La2Co2RhNi (C2/m)

This crystal was built from La2Rh3Ni (R-3m; itself a constructed crystal) by replacing 66.7% of the Rh by Co in an ordered pattern.

The geometry is from PBEsol (420 eV cutoff) under symmetry constraints. Values from the hybrid HSE12s, the machine-learned potential MACE-MPA-0 and r2SCAN follow a separate relaxation.

Computing times, on virtual CPUs of a shared Intel Xeon server
Method | k-points | One run
PBEsol | 8×8×8 | 78 s on 2 CPUs
r2SCAN | 8×8×8 | 2.2 min on 2 CPUs
HSE12s | 7×7×7 | 3.8 min on 12 CPUs
MACE-MPA-0 | n/a | under 1 s on 1 CPU
PBEsol+DMFT (w2dynamics) | 8×8×8 | not given
One run is the wall time to compute the 6-atom cell from scratch, at fixed geometry with those k-points, plus any analysis of its bands, orbitals and charges, which differs between methods. DMFT's k-points and times are for primitive cells, which can have fewer atoms, and one run covers its bands and all the iterations of its loop.

HSE12s tends to make a metal's bands too wide and its moments too large, so a GGA is often nearer to measurement. HSE12s is a refit of the screened hybrid HSE06, with more exact exchange of half the range. The density of states is a broadened average over interpolated bands, and can be 20% or more from the value at the Fermi level itself. Bulk La2Co2RhNi was computed with parallel spins. At its relaxed geometry under PBEsol, one antiparallel start ends within 15 meV per magnetic atom, so the true order is left open.

Property | Method and value
Formation energy (eV/atom) | PBEsol gives −0.288, MACE-MPA-0 gives −0.301
Spin moment per atom (μB) | PBEsol gives 0.19, HSE12s gives 0.68, r2SCAN gives 0.41
Volume per atom (Å³) | PBEsol gives 16.14, MACE-MPA-0 gives 17.19
Bulk modulus (GPa) | PBEsol gives 123, MACE-MPA-0 gives 103
Density of states within 0.4 eV of E_F (states/eV per atom) | PBEsol gives 0.98, HSE12s gives 0.48, r2SCAN gives 0.70
Shear modulus (GPa) | PBEsol gives 31, MACE-MPA-0 gives 24
Debye temperature from elasticity (K) | PBEsol gives 240, MACE-MPA-0 gives 214

It has no band gap in PBEsol. It has none in HSE12s either. Dynamical mean-field theory (PBEsol+DMFT in w2dynamics; U = 7.3 eV and J = 0.88 eV on Co d; U = 8.5 eV and J = 0.93 eV on Ni d; U = 4.5 eV and J = 0.67 eV on Rh d; no 4f states) describes the paramagnet at 600 K. Such results depend on U and J. The paramagnet is a Fermi liquid. It has a mass enhancement of 1.7 and no large unscreened d moment.

At 0 K, PBEsol finds no imaginary vibration at the zone centre, though r2SCAN finds almost no stiffness against one strain.

The crystal is monoclinic (C2/m). Its primitive cell in fractional coordinates:
a, b, c = 5.109, 5.238, 5.109 Å; α, β, γ = 60.87°, 58.6°, 60.87°
Ni 0 0 0
Co 0 0 0.5
Co 0.5 0 0
Rh 0 0.5 0
La 0.3789 0.3669 0.3789
La 0.6211 0.6331 0.6211